Relaxed structures from a DFT study of the Σ3 (774)/(558)[1-10] asymmetric tilt grain boundary in bcc Ta

They can include metastable forms and reference structures, such as a clean host or a free molecule. Learned potentials proposed many of the starting structures, and made any amorphous part.

One form of the boundary (Ta166), relaxed in r2SCAN:
166
Lattice="9.3474 0 -0.0019 -2.3369 12.4754 0.0036 2.3048 6.3335 25.9834" pbc="T T T"
Ta -0.003 12.469 0.018
Ta 7 5.471 0.259
Ta 2.353 5.471 0.413
Ta 2.333 10.943 0.613
Ta 7.006 10.924 0.621
Ta -0.006 3.955 0.887
Ta 4.695 3.951 0.863
Ta 4.658 9.401 1.253
Ta 0.001 9.396 1.391
Ta 2.347 2.428 1.483
Ta 7.014 2.424 1.473
Ta 6.992 7.886 1.84
Ta 2.356 7.901 1.901
Ta 4.66 0.831 2.171
Ta 9.372 0.839 2.157
Ta 4.646 6.341 2.435
Ta 0.048 6.365 2.478
Ta 4.67 11.864 2.742
Ta -0.006 11.796 2.8
Ta 7.037 4.853 3.036
Ta 2.313 10.298 3.425
Ta 6.999 10.333 3.414
Ta -0.07 3.239 3.525
Ta 4.781 3.243 3.516
Ta 2.364 4.654 3.555
Ta 4.669 8.768 4.042
Ta 2.35 1.67 4.205
Ta 7.02 1.836 4.3
Ta 6.96 7.234 4.464
Ta -0.048 8.718 4.457
Ta 2.426 7.279 4.642
Ta -0.059 5.655 5.174
Ta 4.862 5.663 5.187
Ta 2.386 12.838 5.224
Ta 6.949 12.851 5.229
Ta 4.645 11.254 5.328
Ta -0.063 11.294 5.524
Ta 0.796 3.049 6.074
Ta 3.998 3.038 6.071
Ta 6.794 9.635 6.159
Ta 2.324 9.761 6.18
Ta 7.08 3.92 6.361
Ta 2.474 5.246 6.608
Ta 7.445 6.97 7.052
Ta 1.039 7.423 7.14
Ta 4.662 13.56 7.076
Ta 4.223 7.702 7.171
Ta 0.002 13.445 7.177
Ta -0.22 9.696 7.714
Ta 4.583 10.622 7.823
Ta 9.305 4.934 8.078
Ta 4.859 4.99 8.079
Ta 4.799 2.082 8.424
Ta 7.191 11.715 8.408
Ta 6.899 14.513 8.404
Ta 2.071 11.778 8.453
Ta 2.348 3.308 9.081
Ta 6.827 8.908 9.075
Ta 2.318 9.012 9.086
Ta 2.428 6.126 9.295
Ta 6.982 5.977 9.46
Ta 7.041 3.232 9.596
Ta 4.668 12.893 9.859
Ta -0.037 12.92 9.974
Ta 9.307 7.301 10.123
Ta 4.633 10.082 10.348
Ta -0.046 10.126 10.382
Ta 4.671 7.246 10.466
Ta 9.399 4.341 10.828
Ta 4.649 4.362 10.845
Ta 2.321 14.005 11.118
Ta 6.996 13.998 11.135
Ta 2.32 11.201 11.45
Ta 6.971 11.19 11.433
Ta 2.295 8.27 11.764
Ta 7.009 8.302 11.792
Ta 2.328 5.47 12.044
Ta 7.012 5.432 12.107
Ta -0.026 15.132 12.291
Ta 4.662 15.098 12.363
Ta 4.662 12.27 12.726
Ta -0.036 12.262 12.752
Ta 4.655 9.408 12.991
Ta 9.329 9.408 12.989
Ta 9.346 6.554 13.23
Ta 4.648 6.546 13.256
Ta 4.648 3.718 13.619
Ta 9.336 3.683 13.691
Ta 6.982 13.345 13.939
Ta 2.298 13.384 13.876
Ta 2.301 10.514 14.19
Ta 7.015 10.545 14.218
Ta 2.339 7.626 14.549
Ta 6.99 7.614 14.532
Ta 2.314 4.818 14.847
Ta 6.99 4.811 14.864
Ta 4.661 14.453 15.137
Ta -0.089 14.475 15.155
Ta 4.639 11.57 15.516
Ta 4.677 8.734 15.634
Ta 9.356 8.69 15.6
Ta 0.003 11.514 15.86
Ta 9.347 5.895 16.008
Ta 4.642 5.922 16.123
Ta 2.27 15.583 16.386
Ta 2.328 12.838 16.523
Ta 6.882 12.689 16.688
Ta 6.992 9.804 16.896
Ta 2.483 9.908 16.908
Ta 6.962 15.507 16.901
Ta 7.239 7.037 17.529
Ta 2.411 4.303 17.578
Ta 2.119 7.1 17.574
Ta 4.511 16.733 17.559
Ta 4.451 13.825 17.903
Ta 0.005 13.881 17.904
Ta 4.727 8.193 18.159
Ta 9.53 9.119 18.269
Ta 9.308 5.37 18.805
Ta 5.087 11.113 18.812
Ta 8.271 11.392 18.842
Ta 4.648 5.256 18.907
Ta 1.865 11.846 18.93
Ta 6.836 13.57 19.374
Ta 2.231 14.895 19.621
Ta 6.986 9.055 19.802
Ta 2.516 9.181 19.824
Ta 5.312 15.777 19.912
Ta 8.514 15.766 19.908
Ta 9.373 7.522 20.458
Ta 4.665 7.561 20.654
Ta 2.361 5.964 20.753
Ta 6.924 5.977 20.758
Ta 4.448 13.153 20.795
Ta 9.369 13.16 20.808
Ta 6.884 11.537 21.341
Ta 9.358 10.097 21.525
Ta 2.35 11.582 21.518
Ta 2.29 16.979 21.682
Ta 6.96 17.145 21.777
Ta 4.641 10.047 21.941
Ta 6.946 14.162 22.427
Ta 4.529 15.572 22.467
Ta 9.381 15.576 22.457
Ta 2.311 8.482 22.568
Ta 6.997 8.518 22.558
Ta 2.273 13.962 22.946
Ta 4.64 6.951 23.24
Ta 9.316 7.019 23.182
Ta 4.664 12.474 23.547
Ta 9.262 12.451 23.504
Ta -0.062 17.977 23.825
Ta 4.65 17.984 23.812
Ta 2.319 10.93 24.142
Ta 6.954 10.915 24.081
Ta 2.296 16.391 24.509
Ta 6.963 16.387 24.499
Ta 9.309 9.42 24.591
Ta 4.652 9.414 24.729
Ta 4.615 14.864 25.12
Ta 9.316 14.861 25.096
Ta 2.304 7.892 25.361
Ta 6.977 7.873 25.369
Ta 6.957 13.344 25.569
Ta 2.31 13.345 25.723
Ta 9.313 6.346 25.964

One form of the boundary (Ta166), relaxed in r2SCAN:
166
Lattice="9.3474 0 -0.0006 -2.3369 12.4754 0.0026 2.3697 6.2506 25.9968" pbc="T T T"
Ta 4.679 12.474 0.012
Ta 7 5.477 0.272
Ta 2.355 5.47 0.395
Ta 2.334 10.939 0.611
Ta 7.005 10.918 0.631
Ta -0.004 3.955 0.888
Ta 4.692 3.951 0.872
Ta 0 9.394 1.339
Ta 4.655 9.397 1.281
Ta 2.347 2.433 1.482
Ta 7.014 2.428 1.489
Ta 6.986 7.888 1.837
Ta 2.344 7.902 1.895
Ta 4.666 0.836 2.163
Ta 9.368 0.839 2.154
Ta 4.619 6.337 2.445
Ta 0.036 6.358 2.473
Ta -0.003 11.809 2.743
Ta 4.676 11.855 2.78
Ta 7.012 4.851 3.045
Ta 2.341 10.295 3.418
Ta 6.987 10.334 3.43
Ta -0.082 3.238 3.539
Ta 4.778 3.232 3.541
Ta 2.346 4.649 3.617
Ta 4.668 8.749 4.106
Ta 2.346 1.672 4.194
Ta -0.031 8.733 4.211
Ta 7.029 1.815 4.314
Ta 6.983 7.208 4.466
Ta 2.343 7.298 4.666
Ta -0.099 5.667 5.199
Ta 4.785 5.667 5.204
Ta 6.962 12.835 5.242
Ta 2.405 12.888 5.222
Ta 4.653 11.233 5.388
Ta -0.002 11.258 5.381
Ta 0.808 3.061 6.086
Ta 3.883 3.074 6.089
Ta 6.971 9.557 6.171
Ta 2.324 9.73 6.184
Ta 7.021 3.878 6.353
Ta 2.356 5.332 6.644
Ta 7.049 6.724 7.01
Ta 0.011 13.354 7.147
Ta 4.686 13.495 7.097
Ta 0.689 7.59 7.192
Ta 4.046 7.649 7.167
Ta -0.076 10.241 7.788
Ta 4.706 10.394 7.819
Ta 9.273 4.94 8.087
Ta 4.791 4.97 8.093
Ta 4.796 2.049 8.394
Ta 9.258 2.028 8.391
Ta 7.052 11.737 8.54
Ta 2.295 11.776 8.526
Ta 2.352 3.3 9.035
Ta 7.001 8.862 9.008
Ta 2.343 8.981 9.089
Ta 2.357 6.139 9.296
Ta 7.044 5.939 9.473
Ta 7.037 3.193 9.602
Ta 4.69 12.842 9.884
Ta -0.002 12.852 9.904
Ta 4.709 7.225 10.37
Ta 9.355 7.19 10.412
Ta 0.01 10.038 10.392
Ta 4.682 10.054 10.379
Ta 4.656 4.326 10.839
Ta 9.418 4.297 10.852
Ta 7.018 13.945 11.124
Ta 2.352 13.968 11.111
Ta 7.025 11.144 11.446
Ta 2.346 11.161 11.475
Ta 2.351 8.226 11.776
Ta 7.032 8.26 11.774
Ta 2.348 5.433 12.057
Ta 7.041 5.385 12.127
Ta 0.004 15.104 12.273
Ta 4.697 15.048 12.386
Ta -0.003 12.256 12.719
Ta 4.696 12.214 12.761
Ta 0.016 9.366 12.998
Ta 4.689 9.366 12.998
Ta 4.682 6.517 13.235
Ta 9.382 6.475 13.277
Ta 4.682 3.683 13.61
Ta 9.375 3.627 13.723
Ta 2.337 13.346 13.869
Ta 7.03 13.298 13.938
Ta 2.347 10.472 14.222
Ta 7.028 10.505 14.22
Ta 2.354 7.587 14.55
Ta 7.032 7.57 14.52
Ta 2.361 4.786 14.871
Ta 7.027 4.763 14.885
Ta -0.039 14.434 15.143
Ta 4.723 14.405 15.157
Ta 4.697 8.677 15.617
Ta 9.369 8.693 15.604
Ta 0.024 11.541 15.584
Ta 4.669 11.506 15.625
Ta 4.689 5.889 16.112
Ta 9.381 5.879 16.092
Ta 2.342 15.539 16.394
Ta 2.335 12.792 16.522
Ta 7.021 12.592 16.699
Ta 7.036 9.751 16.906
Ta 2.377 9.869 16.988
Ta 7.026 15.431 16.96
Ta 2.327 6.994 17.456
Ta 7.084 6.955 17.469
Ta 0.12 16.703 17.604
Ta 4.583 16.682 17.602
Ta 0.106 13.791 17.908
Ta 4.588 13.761 17.903
Ta 4.673 8.337 18.177
Ta 9.454 8.49 18.208
Ta 9.367 5.377 18.848
Ta 5.333 11.082 18.829
Ta 8.69 11.141 18.804
Ta 4.693 5.236 18.899
Ta 2.33 12.007 18.986
Ta 7.023 13.399 19.352
Ta 2.357 14.853 19.642
Ta 7.054 9.001 19.811
Ta 2.408 9.174 19.825
Ta 5.496 15.657 19.906
Ta 8.571 15.67 19.909
Ta 4.726 7.498 20.608
Ta 9.38 7.473 20.615
Ta 6.974 5.844 20.773
Ta 2.417 5.896 20.754
Ta 4.594 13.065 20.792
Ta 9.477 13.064 20.796
Ta 7.035 11.433 21.329
Ta 2.396 11.523 21.53
Ta 2.35 16.916 21.682
Ta 9.409 9.998 21.784
Ta 7.033 17.059 21.801
Ta 4.711 9.982 21.89
Ta 7.033 14.082 22.379
Ta 4.601 15.499 22.455
Ta 9.461 15.493 22.457
Ta 2.391 8.397 22.565
Ta 7.038 8.436 22.578
Ta 2.367 13.88 22.951
Ta 4.703 6.876 23.216
Ta 9.382 6.922 23.253
Ta 9.343 12.373 23.523
Ta 4.76 12.394 23.55
Ta 0.011 17.892 23.841
Ta 4.712 17.896 23.833
Ta 7.035 10.829 24.101
Ta 2.392 10.843 24.159
Ta 2.364 16.303 24.507
Ta 7.032 16.298 24.514
Ta 4.724 9.334 24.714
Ta 9.379 9.337 24.657
Ta 4.687 14.78 25.124
Ta 9.383 14.776 25.108
Ta 2.374 7.813 25.365
Ta 7.045 7.792 25.385
Ta 7.023 13.262 25.6
Ta 2.379 13.255 25.724
Ta 4.699 6.258 25.983

One form of the boundary (Ta166), relaxed in r2SCAN:
166
Lattice="9.3474 0 -0.0027 -2.3369 12.4754 0.0034 -4.6729 2.1579 26.0109" pbc="T T T"
Ta 1.16 6.244 0.001
Ta 5.843 6.237 -0.003
Ta 1.183 11.719 0.3
Ta 5.828 11.721 0.309
Ta 3.503 4.697 0.613
Ta 8.18 4.705 0.671
Ta -1.164 10.188 0.88
Ta 3.499 10.184 1.005
Ta 5.833 3.165 1.23
Ta 1.171 3.151 1.258
Ta 1.161 8.651 1.514
Ta 5.853 8.655 1.501
Ta 3.508 1.627 1.88
Ta 8.163 1.644 1.895
Ta -1.168 7.14 2.134
Ta 3.507 7.142 2.135
Ta -1.178 12.603 2.44
Ta 3.499 12.616 2.499
Ta 1.184 5.541 2.788
Ta 5.828 5.544 2.779
Ta 1.205 11.064 3.081
Ta 5.795 11.052 3.073
Ta 3.5 4.032 3.354
Ta -1.171 4.083 3.412
Ta -1.167 9.562 3.664
Ta 5.845 2.524 4.038
Ta 1.145 2.559 4.061
Ta 1.078 7.943 4.17
Ta 5.939 7.938 4.163
Ta 3.506 9.36 4.25
Ta 8.172 0.975 4.718
Ta 3.481 0.963 4.753
Ta 3.508 6.372 4.827
Ta -1.155 6.516 4.947
Ta -1.183 11.932 5.075
Ta 3.503 12.017 5.28
Ta 1.062 10.379 5.819
Ta 5.947 10.385 5.818
Ta 1.122 5.058 5.885
Ta 5.906 5.121 5.861
Ta -1.186 3.458 6.01
Ta 3.507 3.461 6
Ta 1.97 7.775 6.715
Ta 5.031 7.794 6.711
Ta 1.134 1.795 6.805
Ta 5.83 1.965 6.808
Ta -1.168 8.584 6.981
Ta 3.51 10.062 7.262
Ta -1.145 11.425 7.619
Ta -1.163 5.733 7.734
Ta 3.514 5.587 7.773
Ta 1.813 12.339 7.788
Ta 5.225 12.38 7.783
Ta 3.426 2.537 8.443
Ta -1.145 2.659 8.45
Ta 1.079 9.668 8.704
Ta 5.941 9.68 8.702
Ta 1.069 6.752 9.023
Ta 5.953 6.77 9.017
Ta 1.188 3.987 9.216
Ta 5.798 4.027 9.178
Ta 1.143 1.104 9.61
Ta 5.831 1.225 9.688
Ta 3.51 8.03 9.661
Ta 3.51 10.87 9.892
Ta -1.169 10.663 10.084
Ta -1.166 7.913 10.241
Ta -1.167 5.095 10.524
Ta 3.494 5.118 10.525
Ta -1.172 2.293 11.012
Ta 3.496 2.304 11.047
Ta -3.501 11.926 11.015
Ta 1.159 11.927 11.018
Ta 1.204 9.031 11.45
Ta -3.539 9.034 11.454
Ta 5.855 6.218 11.748
Ta 1.148 6.209 11.754
Ta 1.157 3.414 12.14
Ta 5.846 3.417 12.136
Ta -1.169 13.015 12.353
Ta 3.498 12.997 12.355
Ta 3.499 10.185 12.636
Ta -1.17 10.107 12.731
Ta 3.505 7.372 12.89
Ta -1.175 7.268 13.12
Ta 3.501 4.533 13.278
Ta -1.169 4.454 13.373
Ta -1.168 1.642 13.654
Ta 3.499 1.624 13.656
Ta -3.516 11.222 13.874
Ta 1.173 11.225 13.869
Ta -3.525 8.421 14.261
Ta 1.182 8.43 14.255
Ta 1.127 5.608 14.559
Ta 5.869 5.605 14.555
Ta 1.171 2.712 14.991
Ta 5.831 2.713 14.994
Ta -1.165 12.335 14.962
Ta 3.502 12.346 14.997
Ta -1.164 9.521 15.484
Ta 3.497 9.544 15.485
Ta 3.496 6.726 15.768
Ta 3.499 3.976 15.925
Ta -1.18 3.769 16.117
Ta -1.179 6.609 16.348
Ta -3.501 13.414 16.321
Ta 1.187 13.536 16.399
Ta -3.468 10.612 16.831
Ta 1.142 10.652 16.793
Ta -3.623 7.869 16.992
Ta 1.261 7.887 16.986
Ta -3.611 4.959 17.307
Ta 1.251 4.972 17.306
Ta 3.475 11.98 17.559
Ta -1.096 12.102 17.566
Ta -2.895 2.259 18.226
Ta 0.517 2.3 18.221
Ta -1.184 9.053 18.236
Ta 3.493 8.906 18.275
Ta 3.476 3.214 18.39
Ta -1.18 4.577 18.747
Ta 3.498 6.056 19.028
Ta -3.5 12.675 19.202
Ta 1.196 12.844 19.204
Ta -2.701 6.845 19.298
Ta 0.361 6.864 19.294
Ta -1.177 11.178 20.01
Ta 3.516 11.181 19.999
Ta -3.576 9.518 20.148
Ta 1.209 9.581 20.124
Ta -3.616 4.254 20.191
Ta 1.268 4.26 20.19
Ta -1.173 2.622 20.729
Ta 3.513 2.708 20.934
Ta 3.486 8.123 21.062
Ta -1.177 8.267 21.182
Ta -5.841 13.664 21.291
Ta -1.151 13.676 21.256
Ta -1.175 5.279 21.759
Ta -3.608 6.701 21.846
Ta 1.253 6.697 21.839
Ta 1.186 12.08 21.948
Ta -3.514 12.115 21.971
Ta 3.497 5.078 22.345
Ta 3.501 10.557 22.598
Ta -1.17 10.607 22.655
Ta -3.465 3.587 22.936
Ta 1.125 3.575 22.928
Ta -3.497 9.095 23.23
Ta 1.146 9.098 23.221
Ta -1.169 2.023 23.51
Ta 3.508 2.036 23.569
Ta -1.177 7.497 23.874
Ta 3.498 7.499 23.875
Ta -5.833 12.995 24.114
Ta -1.178 13.012 24.129
Ta -3.523 5.985 24.508
Ta 1.169 5.988 24.495
Ta -3.503 11.474 24.779
Ta 1.159 11.488 24.751
Ta -1.169 4.455 25.004
Ta 3.494 4.451 25.129
Ta -5.85 9.934 25.338
Ta -1.172 9.942 25.396
Ta -3.498 2.918 25.701
Ta 1.148 2.92 25.709

One form of the boundary (Ta85), relaxed in r2SCAN:
85
Lattice="4.6737 0 0 2.3369 12.4754 -0.0036 -2.3369 4.1634 26.5832" pbc="T T T"
Ta 4.674 2.739 0.146
Ta 4.674 8.204 0.457
Ta 2.337 1.195 0.791
Ta 2.337 6.689 1.087
Ta 2.337 12.154 1.376
Ta 4.674 5.144 1.742
Ta 4.674 10.611 1.995
Ta 2.337 3.625 2.275
Ta 2.337 9.078 2.653
Ta 4.674 2.064 2.968
Ta 4.674 7.575 3.219
Ta 4.674 12.975 3.604
Ta 2.337 6.014 3.893
Ta 2.337 11.509 4.064
Ta 4.674 4.471 4.584
Ta 2.337 2.971 4.855
Ta 4.674 9.985 4.851
Ta 2.337 8.411 5.498
Ta 0 1.486 5.782
Ta 4.674 6.987 5.826
Ta 2.337 10.998 6.589
Ta 2.337 5.51 6.722
Ta 4.674 12.41 7.182
Ta 2.337 2.697 7.34
Ta 4.674 9.527 7.679
Ta 0 3.906 8.239
Ta 4.674 6.676 8.309
Ta 2.337 13.519 8.592
Ta 2.337 10.725 9.135
Ta 2.337 7.922 9.154
Ta 2.337 5.008 9.53
Ta 2.337 2.16 9.932
Ta 4.674 11.828 10.183
Ta 4.674 8.966 10.489
Ta 0 6.103 10.876
Ta 0 3.275 11.083
Ta 2.337 12.906 11.446
Ta 2.337 10.043 11.794
Ta 2.337 7.227 12.009
Ta 2.337 4.371 12.351
Ta 4.674 14.003 12.698
Ta 4.674 11.166 12.97
Ta 0 8.316 13.292
Ta 0 5.465 13.614
Ta 0 2.628 13.886
Ta 2.337 12.26 14.234
Ta 2.337 9.404 14.575
Ta 2.337 6.588 14.791
Ta 2.337 3.725 15.139
Ta 4.674 13.356 15.501
Ta 4.674 10.528 15.708
Ta 0 7.665 16.096
Ta 0 4.803 16.401
Ta 2.337 14.471 16.652
Ta 2.337 11.623 17.055
Ta 2.337 5.906 17.45
Ta 2.337 8.709 17.43
Ta 2.337 3.112 17.992
Ta 0 9.955 18.276
Ta 4.674 12.725 18.345
Ta 0 7.105 18.906
Ta 2.337 13.934 19.245
Ta 0 4.221 19.402
Ta 2.337 11.121 19.862
Ta 2.337 5.633 19.995
Ta 0 9.645 20.758
Ta 4.674 15.145 20.802
Ta 2.337 8.221 21.086
Ta 0 6.646 21.733
Ta 2.337 13.66 21.729
Ta 0 12.16 22
Ta 2.337 5.122 22.52
Ta 2.337 10.617 22.692
Ta 0 3.656 22.98
Ta 0 9.056 23.365
Ta 0 14.568 23.617
Ta 2.337 7.553 23.932
Ta 2.337 13.006 24.31
Ta 0 6.02 24.589
Ta 0 11.487 24.843
Ta 2.337 4.477 25.208
Ta 2.337 9.942 25.497
Ta 2.337 15.436 25.793
Ta 0 8.427 26.127
Ta 0 13.892 26.438

One form of the boundary (Ta84), relaxed in r2SCAN:
84
Lattice="4.6737 0 0 2.3369 12.4754 -0.0008 -2.3369 -3.3053 26.3538" pbc="T T T"
Ta 3.505 8.95 0.149
Ta 1.168 2.009 0.478
Ta 5.842 7.413 0.784
Ta 3.505 0.451 1.046
Ta 3.505 5.889 1.429
Ta 3.505 11.384 1.687
Ta 1.168 4.393 2.035
Ta 5.842 9.83 2.291
Ta 3.505 2.872 2.658
Ta 3.505 8.286 2.919
Ta 1.168 1.35 3.208
Ta 1.168 6.74 3.625
Ta 3.505 -0.168 3.794
Ta 3.505 5.231 4.317
Ta 3.505 10.728 4.392
Ta 1.168 3.71 4.795
Ta 5.842 9.187 5.045
Ta 3.505 2.252 5.553
Ta 3.505 7.679 5.654
Ta 1.168 0.655 5.85
Ta 1.168 6.059 6.442
Ta 5.842 11.632 6.553
Ta 3.505 10.041 7.146
Ta 1.168 3.011 7.397
Ta 1.168 8.575 7.834
Ta 3.505 4.329 8.084
Ta 3.505 7.131 8.258
Ta 1.168 0.061 8.411
Ta 3.505 1.567 8.791
Ta 1.168 5.466 9.3
Ta 5.842 11.086 9.272
Ta 3.505 9.568 9.925
Ta 1.168 2.681 10.114
Ta 3.505 6.576 10.755
Ta 1.168 8.089 10.887
Ta 1.168 -0.147 11.02
Ta 3.505 3.862 11.177
Ta 5.842 10.744 11.889
Ta 3.505 1.137 12.119
Ta 1.168 5.278 12.235
Ta 3.505 9.366 12.662
Ta 1.168 2.552 12.937
Ta 3.505 6.617 13.416
Ta 1.168 -0.198 13.692
Ta 3.505 3.89 14.119
Ta 1.168 8.031 14.235
Ta -1.168 -1.576 14.465
Ta 1.168 5.306 15.176
Ta 3.505 9.316 15.334
Ta 3.505 1.079 15.466
Ta 1.168 2.593 15.599
Ta 3.505 6.488 16.24
Ta 1.168 -0.4 16.429
Ta -1.168 -1.918 17.081
Ta 3.505 3.702 17.054
Ta 1.168 7.601 17.563
Ta 3.505 9.107 17.943
Ta 1.168 2.038 18.095
Ta 1.168 4.839 18.269
Ta 3.505 0.594 18.519
Ta 3.505 6.157 18.956
Ta 1.168 -0.872 19.208
Ta -1.168 -2.463 19.801
Ta 3.505 3.11 19.912
Ta 3.505 8.514 20.504
Ta 1.168 1.489 20.699
Ta 1.168 6.916 20.801
Ta -1.168 -0.019 21.309
Ta 3.505 5.458 21.559
Ta 1.168 -1.56 21.961
Ta 1.168 3.937 22.036
Ta 1.168 9.337 22.559
Ta 3.505 2.428 22.729
Ta 3.505 7.819 23.146
Ta 1.168 0.882 23.434
Ta 1.168 6.296 23.696
Ta -1.168 -0.662 24.063
Ta 3.505 4.775 24.319
Ta 1.168 -2.215 24.666
Ta 1.168 3.279 24.924
Ta 1.168 8.717 25.307
Ta -1.168 1.755 25.569
Ta 3.505 7.159 25.875
Ta 1.168 0.219 26.204

One form of the boundary (Ta85), relaxed in r2SCAN:
85
Lattice="4.6737 0 0 2.3369 12.4754 0.0157 0 6.465 26.6474" pbc="T T T"
Ta 5.842 8.941 0.194
Ta 3.505 2.008 0.403
Ta 3.505 7.414 0.819
Ta 1.168 0.443 1.037
Ta 1.168 5.904 1.425
Ta 5.842 11.353 1.71
Ta 3.505 4.412 1.973
Ta 3.505 9.824 2.381
Ta 1.168 2.896 2.636
Ta 5.842 8.303 2.95
Ta 3.505 1.358 3.05
Ta 3.505 6.758 3.682
Ta 3.505 12.276 3.823
Ta 1.168 5.228 4.314
Ta 5.842 10.681 4.505
Ta 3.505 3.778 4.627
Ta 3.505 9.249 5.324
Ta 5.842 13.24 5.547
Ta 5.842 7.739 5.556
Ta 1.168 2.362 5.698
Ta 3.505 6.322 6.545
Ta 3.505 11.842 6.608
Ta 3.505 3.5 7.192
Ta 5.842 10.344 7.407
Ta 1.168 4.865 8.052
Ta 1.168 7.645 8.091
Ta 5.842 13.139 8.053
Ta 3.505 14.564 8.76
Ta 3.505 8.999 8.941
Ta 3.505 11.732 9.325
Ta 3.505 6.054 9.389
Ta 3.505 3.238 9.911
Ta 5.842 10.078 10.38
Ta 5.842 12.937 10.616
Ta 1.168 7.248 10.701
Ta 1.168 4.412 11
Ta 3.505 14.071 11.64
Ta 3.505 8.382 11.907
Ta 3.505 11.171 11.966
Ta 3.505 5.536 12.204
Ta 5.842 15.173 12.775
Ta 5.842 9.487 13.32
Ta 5.842 12.312 13.254
Ta 1.168 6.662 13.385
Ta 1.168 3.801 13.864
Ta 3.505 13.438 14.435
Ta 3.505 7.803 14.673
Ta 3.505 10.592 14.732
Ta 3.505 4.903 14.999
Ta 5.842 14.562 15.639
Ta 5.842 11.726 15.938
Ta 1.168 6.037 16.024
Ta 1.168 8.896 16.26
Ta 3.505 15.736 16.728
Ta 3.505 12.92 17.25
Ta 3.505 7.242 17.314
Ta 3.505 9.975 17.698
Ta 3.505 4.41 17.879
Ta 5.842 11.329 18.549
Ta 1.168 5.835 18.586
Ta 5.842 14.109 18.587
Ta 1.168 8.63 19.233
Ta 3.505 15.474 19.447
Ta 3.505 7.132 20.031
Ta 3.505 12.652 20.094
Ta 5.842 16.612 20.942
Ta 1.168 5.734 21.092
Ta 1.168 11.235 21.084
Ta 3.505 9.725 21.315
Ta 3.505 15.196 22.012
Ta 1.168 8.293 22.134
Ta 5.842 13.746 22.325
Ta 3.505 6.698 22.816
Ta 3.505 12.216 22.957
Ta 3.505 17.616 23.589
Ta 1.168 10.671 23.689
Ta 5.842 16.078 24.004
Ta 3.505 9.15 24.258
Ta 3.505 14.562 24.666
Ta 1.168 7.621 24.93
Ta 5.842 13.07 25.215
Ta 5.842 18.531 25.602
Ta 3.505 11.56 25.82
Ta 3.505 16.966 26.236
Ta 1.168 10.033 26.445
